Relaxed structures from a DFT study of CO adsorbed on bare Pd(111)

They can include metastable forms and reference structures, such as a clean host or a free molecule. Learned potentials proposed many of the starting structures, and made any amorphous part.

A slab (COPd64), relaxed in rev-vdW-DF2 with the first 32 atoms held:
66
Lattice="11.0752 0 0 -5.5376 9.5914 0 0 0 24.156" pbc="T T F"
Pd 0 1.599 5.033
Pd 2.769 1.599 5.033
Pd 5.539 1.599 5.033
Pd 8.308 1.599 5.033
Pd -1.384 3.997 5.033
Pd 1.384 3.997 5.033
Pd 4.154 3.997 5.033
Pd 6.923 3.997 5.033
Pd -2.769 6.395 5.033
Pd 0 6.395 5.033
Pd 2.769 6.395 5.033
Pd 5.539 6.395 5.033
Pd -4.154 8.793 5.033
Pd -1.384 8.793 5.033
Pd 1.384 8.793 5.033
Pd 4.154 8.793 5.033
Pd 1.384 0.799 7.293
Pd 4.154 0.799 7.293
Pd 6.923 0.799 7.293
Pd 9.692 0.799 7.293
Pd 0 3.198 7.293
Pd 2.769 3.198 7.293
Pd 5.539 3.198 7.293
Pd 8.308 3.198 7.293
Pd -1.384 5.595 7.293
Pd 1.384 5.595 7.293
Pd 4.154 5.595 7.293
Pd 6.923 5.595 7.293
Pd -2.769 7.994 7.293
Pd 0 7.994 7.293
Pd 2.769 7.994 7.293
Pd 5.539 7.994 7.293
Pd -0.002 0.003 9.539
Pd 2.765 0.001 9.536
Pd 5.535 0.002 9.535
Pd 8.304 0.002 9.535
Pd 1.382 2.4 9.536
Pd 4.151 2.399 9.538
Pd 6.92 2.4 9.535
Pd 2.766 4.797 9.536
Pd 5.535 4.799 9.537
Pd 4.15 7.194 9.538
Pd -1.388 2.414 9.556
Pd -2.77 4.798 9.557
Pd -0.003 4.797 9.556
Pd -4.145 7.189 9.555
Pd -1.387 7.194 9.557
Pd 1.369 7.189 9.555
Pd 0.004 1.598 11.806
Pd 2.769 1.598 11.805
Pd 5.542 1.596 11.802
Pd 8.309 1.596 11.803
Pd 1.416 3.978 11.809
Pd 4.154 3.997 11.805
Pd 6.892 3.98 11.805
Pd 2.771 6.391 11.805
Pd 5.537 6.396 11.811
Pd -4.154 8.792 11.811
Pd -1.385 8.826 11.805
Pd 1.388 8.791 11.803
Pd 4.156 8.79 11.805
Pd -1.383 3.979 11.888
Pd -2.788 6.405 11.886
Pd 0.016 6.402 11.886
C -1.384 5.596 13.168
O -1.389 5.599 14.351

A slab (COPd64), relaxed in vdW-DF2 with the first 32 atoms held:
66
Lattice="11.5682 0 0 -5.7841 10.0183 0 0 0 25.2312" pbc="T T F"
Pd 0 1.671 5.256
Pd 2.892 1.671 5.256
Pd 5.785 1.671 5.256
Pd 8.677 1.671 5.256
Pd -1.446 4.175 5.256
Pd 1.445 4.175 5.256
Pd 4.339 4.175 5.256
Pd 7.231 4.175 5.256
Pd -2.892 6.68 5.256
Pd 0 6.68 5.256
Pd 2.892 6.68 5.256
Pd 5.785 6.68 5.256
Pd -4.339 9.184 5.256
Pd -1.446 9.184 5.256
Pd 1.445 9.184 5.256
Pd 4.339 9.184 5.256
Pd 1.445 0.835 7.618
Pd 4.339 0.835 7.618
Pd 7.231 0.835 7.618
Pd 10.123 0.835 7.618
Pd 0 3.34 7.618
Pd 2.892 3.34 7.618
Pd 5.785 3.34 7.618
Pd 8.677 3.34 7.618
Pd -1.446 5.844 7.618
Pd 1.445 5.844 7.618
Pd 4.339 5.844 7.618
Pd 7.231 5.844 7.618
Pd -2.892 8.349 7.618
Pd 0 8.349 7.618
Pd 2.892 8.349 7.618
Pd 5.785 8.349 7.618
Pd -0.003 0.004 9.962
Pd 2.887 0.002 9.957
Pd 5.78 0.002 9.956
Pd 8.672 0.004 9.958
Pd -1.451 2.525 9.982
Pd 1.441 2.508 9.956
Pd 4.335 2.508 9.958
Pd 7.228 2.509 9.955
Pd -2.892 5.015 9.985
Pd -0.006 5.014 9.982
Pd 2.888 5.014 9.956
Pd 5.781 5.015 9.957
Pd -4.327 7.509 9.982
Pd -1.45 7.513 9.985
Pd 1.427 7.51 9.982
Pd 4.334 7.517 9.961
Pd 0.002 1.675 12.329
Pd 2.892 1.672 12.326
Pd 5.79 1.669 12.322
Pd 8.68 1.671 12.325
Pd 1.487 4.153 12.33
Pd 4.338 4.178 12.326
Pd 7.189 4.159 12.324
Pd 2.891 6.679 12.328
Pd 5.783 6.684 12.335
Pd -4.341 9.186 12.335
Pd -1.451 9.231 12.324
Pd 1.449 9.184 12.325
Pd 4.342 9.184 12.329
Pd -1.442 4.154 12.433
Pd -2.918 6.696 12.437
Pd 0.022 6.69 12.431
C -1.448 5.85 13.725
O -1.448 5.852 14.906

A slab (COPd64), relaxed in RPBE with the first 32 atoms held:
66
Lattice="11.2557 0 0 -5.6278 9.7477 0 0 0 24.5496" pbc="T T F"
Pd 0 1.625 5.114
Pd 2.814 1.625 5.114
Pd 5.629 1.625 5.114
Pd 8.443 1.625 5.114
Pd -1.406 4.062 5.114
Pd 1.407 4.062 5.114
Pd 4.221 4.062 5.114
Pd 7.036 4.062 5.114
Pd -2.814 6.5 5.114
Pd 0 6.5 5.114
Pd 2.814 6.5 5.114
Pd 5.629 6.5 5.114
Pd -4.221 8.936 5.114
Pd -1.407 8.936 5.114
Pd 1.407 8.936 5.114
Pd 4.221 8.936 5.114
Pd 1.407 0.812 7.412
Pd 4.221 0.812 7.412
Pd 7.035 0.812 7.412
Pd 9.85 0.812 7.412
Pd 0 3.25 7.412
Pd 2.814 3.25 7.412
Pd 5.629 3.25 7.412
Pd 8.443 3.25 7.412
Pd -1.407 5.686 7.412
Pd 1.406 5.686 7.412
Pd 4.221 5.686 7.412
Pd 7.035 5.686 7.412
Pd -2.814 8.124 7.412
Pd 0 8.124 7.412
Pd 2.814 8.124 7.412
Pd 5.629 8.124 7.412
Pd 2.807 0.003 9.688
Pd 5.622 0.003 9.687
Pd 8.435 0.004 9.688
Pd 11.25 0.004 9.691
Pd 1.401 2.441 9.687
Pd 4.215 2.44 9.689
Pd 7.029 2.441 9.686
Pd -1.414 2.457 9.71
Pd -0.006 4.878 9.71
Pd 2.808 4.877 9.687
Pd 5.622 4.879 9.688
Pd 8.437 4.879 9.712
Pd -4.214 7.307 9.71
Pd -1.414 7.312 9.712
Pd 1.386 7.307 9.71
Pd 4.214 7.313 9.691
Pd -0.006 1.631 11.991
Pd 2.805 1.628 11.991
Pd 5.624 1.626 11.987
Pd 8.437 1.628 11.988
Pd 1.434 4.045 11.995
Pd 6.992 4.048 11.99
Pd 4.212 4.067 11.99
Pd 2.805 6.5 11.991
Pd 5.621 6.504 11.996
Pd -4.229 8.938 11.997
Pd 1.401 8.937 11.988
Pd 4.216 8.938 11.992
Pd -1.417 8.978 11.991
Pd -1.414 4.058 12.091
Pd -2.833 6.508 12.092
Pd -0.002 6.505 12.092
C -1.417 5.69 13.371
O -1.423 5.691 14.561

A slab (Pd64), relaxed in RPBE with the first 32 atoms held:
64
Lattice="11.2557 0 0 -5.6278 9.7477 0 0 0 24.5496" pbc="T T F"
Pd 0 1.625 5.114
Pd 2.814 1.625 5.114
Pd 5.629 1.625 5.114
Pd 8.443 1.625 5.114
Pd -1.406 4.062 5.114
Pd 1.407 4.062 5.114
Pd 4.221 4.062 5.114
Pd 7.036 4.062 5.114
Pd -2.814 6.5 5.114
Pd 0 6.5 5.114
Pd 2.814 6.5 5.114
Pd 5.629 6.5 5.114
Pd -4.221 8.936 5.114
Pd -1.407 8.936 5.114
Pd 1.407 8.936 5.114
Pd 4.221 8.936 5.114
Pd 1.407 0.812 7.412
Pd 4.221 0.812 7.412
Pd 7.035 0.812 7.412
Pd 9.85 0.812 7.412
Pd 0 3.25 7.412
Pd 2.814 3.25 7.412
Pd 5.629 3.25 7.412
Pd 8.443 3.25 7.412
Pd -1.407 5.686 7.412
Pd 1.406 5.686 7.412
Pd 4.221 5.686 7.412
Pd 7.035 5.686 7.412
Pd -2.814 8.124 7.412
Pd 0 8.124 7.412
Pd 2.814 8.124 7.412
Pd 5.629 8.124 7.412
Pd 2.812 0.002 9.694
Pd 5.626 0.002 9.694
Pd 8.44 0.002 9.694
Pd 11.254 0.002 9.694
Pd 1.405 2.439 9.694
Pd 4.219 2.439 9.694
Pd 7.033 2.439 9.694
Pd 9.847 2.438 9.694
Pd -0.002 4.875 9.694
Pd 2.812 4.876 9.694
Pd 5.626 4.875 9.694
Pd 8.44 4.875 9.694
Pd -1.409 7.312 9.694
Pd 1.405 7.312 9.694
Pd 4.219 7.312 9.694
Pd 7.033 7.312 9.694
Pd 0.005 1.622 11.998
Pd 2.819 1.622 11.997
Pd 5.633 1.622 11.997
Pd 8.447 1.622 11.998
Pd -1.402 4.059 11.998
Pd 1.412 4.059 11.998
Pd 4.226 4.059 11.997
Pd 7.04 4.059 11.998
Pd -2.809 6.496 11.998
Pd 0.005 6.496 11.997
Pd 2.819 6.496 11.997
Pd 5.633 6.496 11.997
Pd -4.216 8.933 11.998
Pd -1.402 8.933 11.998
Pd 1.412 8.933 11.998
Pd 4.226 8.933 11.998
